Relaxed surfaces of Sc11Nb3O24 (P1)

Miller indices refer to the conventional cell with roughly a = 7.9 Å, b = 7.9 Å, c = 7.9 Å, alpha = 71.5°, beta = 72.1°, gamma = 72.3°. A slab's termination, or an adsorbate's site, needn't be the most stable one. Unless it was free, the lattice is the bulk crystal's, which may come from another functional.

A (-112) slab with H2O added as an adsorbate (H2Nb9O73Sc33), relaxed in r2SCAN with the first 38 atoms held:
117
Lattice="12.1287 0 0 -3.1878 12.313 0 0 0 22.6566" pbc="T T F"
O 3.153 8.874 6.05
O 8.825 9.109 6.321
O 5.805 0.317 6.514
O -0.311 10.792 6.484
O 11.862 0.338 6.558
O 5.833 10.656 6.568
O -0.519 3.296 6.742
O -0.262 7.506 6.737
O 2.991 1.994 6.782
O 9.089 1.982 6.785
O 5.537 3.285 6.787
O 5.693 7.529 6.807
Sc -2.441 10.847 6.998
Sc 3.734 10.911 7.055
Sc 0.889 1.846 7.167
Sc 7.01 1.801 7.217
O 4.217 5.568 7.22
Sc 9.884 7.633 7.281
Nb 3.808 7.741 7.279
Sc 7.022 9.104 7.325
Sc 0.728 12.284 7.286
Nb 9.89 3.642 7.415
Nb 3.813 3.675 7.382
O 10.388 5.52 7.39
Sc 6.732 12.245 7.396
Sc 6.553 5.742 7.514
Sc 0.459 5.758 7.48
Sc 0.487 9.193 7.542
O 1.848 4.163 7.811
O 7.95 4.185 7.76
O 2.067 7.142 7.94
O 8.009 7.117 7.922
O 7.828 0.041 8.127
O 1.711 0.056 8.227
O 1.782 10.714 8.204
O 4.199 9.297 8.329
O -1.562 9.361 8.259
O 7.932 10.73 8.279
O 0.71 2.045 9.249
O 6.725 2.085 9.21
O 4.047 3.47 9.242
O 10.129 3.414 9.26
O 3.894 0.52 9.492
O 0.411 5.712 9.479
O 6.445 5.652 9.476
O 10.056 0.44 9.599
O 6.571 8.771 9.558
O 4.081 7.14 9.746
O 10.089 7.207 9.719
O 0.521 8.762 9.679
Sc 1.552 3.915 9.882
Sc 7.579 3.867 9.864
Nb 1.954 0.483 9.988
Sc 7.998 0.475 10.048
Sc 7.925 7.196 10.021
Sc 1.936 7.202 10.131
Nb -1.412 8.964 10.24
Sc 7.415 10.756 10.238
Sc 10.727 5.257 10.343
Nb 4.692 8.958 10.27
Sc 1.473 10.796 10.277
Sc 5.092 1.871 10.488
Sc 4.651 5.237 10.462
Sc 11.145 1.863 10.553
O -0.763 10.975 10.595
O 8.901 9.366 10.741
O 5.323 10.808 10.694
O 2.856 9.308 10.751
O 6.151 0.045 10.866
O 8.678 5.254 10.943
O 2.636 5.211 10.962
O 0.342 0.243 11.087
O 2.542 2.132 11.127
O 8.549 2.336 11.104
O -0.147 3.699 11.15
O 5.934 3.656 11.166
O 5.101 8.554 12.049
O 7.646 7.307 12.073
O -0.955 8.677 12.054
O 1.604 7.327 12.155
O -1.295 5.806 12.259
O 4.841 5.645 12.406
O 1.392 10.85 12.385
O 7.479 10.917 12.384
O 4.821 1.64 12.606
O 10.745 1.646 12.681
O 8.288 0.256 12.932
Nb 8.784 2.109 12.926
Sc 2.873 12.213 12.853
Nb 2.787 2.048 13.04
Nb 8.738 5.824 12.961
Sc 5.573 10.417 12.998
Sc 5.647 3.795 13.148
Sc -0.427 3.983 13.117
Sc 2.767 5.752 13.081
Sc 8.433 9.039 13.066
Sc 8.867 12.207 13.056
Sc 2.473 8.963 13.184
Sc -0.404 10.38 13.206
Sc -0.103 7.174 13.292
O 2.546 0.271 13.538
O 9.558 3.942 13.465
Sc 5.676 7.218 13.458
O 1.066 2.546 13.609
O 7.176 2.558 13.742
O 3.604 3.693 13.698
O -2.394 10.493 13.662
O 3.679 10.514 13.659
O 0.817 5.412 13.823
O 7.076 5.389 13.782
O 9.447 7.228 13.924
O 3.643 7.355 13.97
O 6.659 8.974 14.037
O 0.641 8.922 14.14
H 0.403 1.536 14.842
O -0.08 0.715 15.123
H 0.528 0.214 15.677
